Relaxed structures: Pm-3m PrMg(100) on Pm-3m SrTiO3(100)

1 cell of PrMg(100) on 1 of SrTiO3(100), with [001] along [010]; the film is strained by −0.2% and −0.2% in the plane and +0.2% along its normal. The learned potential PET-MAD placed the film on the substrate, for up to three pairs of terminations. DFT then relaxed up to 6 Å on each side of the interface, with the rest of the substrate held and the rest of the film rigid, and the same atoms of each slab alone.

The interface (3 Mg, 15 O, 3 Pr, 5 Sr and 5 Ti atoms), relaxed in r2SCAN+rVV10:
31
Lattice="3.902 0 0 0 3.902 0 0 0 43.2" pbc="T T F"
O 1.948 1.948 6.773
Sr 0.004 0.002 6.982
O 3.901 1.949 8.719
Ti 1.952 1.952 8.674
O 1.95 3.9 8.718
Sr 0.002 0.001 10.727
O 1.95 1.949 10.685
O 1.951 0 12.62
O 0 1.951 12.62
Ti 1.951 1.951 12.62
Sr 0 0 14.571
O 1.951 1.951 14.571
O 1.951 0 16.522
O 0 1.951 16.522
Ti 1.951 1.951 16.522
Sr 0 0 18.473
O 1.951 1.951 18.473
Ti 1.95 1.951 20.404
O 1.951 0 20.461
O 0 1.951 20.461
Sr 0 0 22.274
O 1.951 1.951 22.429
Ti 1.95 1.951 24.337
O 3.901 1.951 24.49
O 1.95 3.902 24.49
Pr 3.901 0 26.16
Mg 1.95 1.95 28.243
Pr 3.901 3.901 30.253
Mg 1.95 1.95 32.206
Pr 3.901 0 34.231
Mg 1.951 1.947 36.271

The strained slab of Pm-3m PrMg(100) alone (3 Mg and 3 Pr atoms), relaxed in r2SCAN+rVV10:
6
Lattice="3.902 0 0 0 3.902 0 0 0 23.04" pbc="T T F"
Pr 3.899 3.899 6.622
Mg 1.948 1.948 8.515
Pr 3.9 3.9 10.458
Mg 1.95 1.948 12.441
Pr 3.9 3.9 14.466
Mg 1.951 1.945 16.507
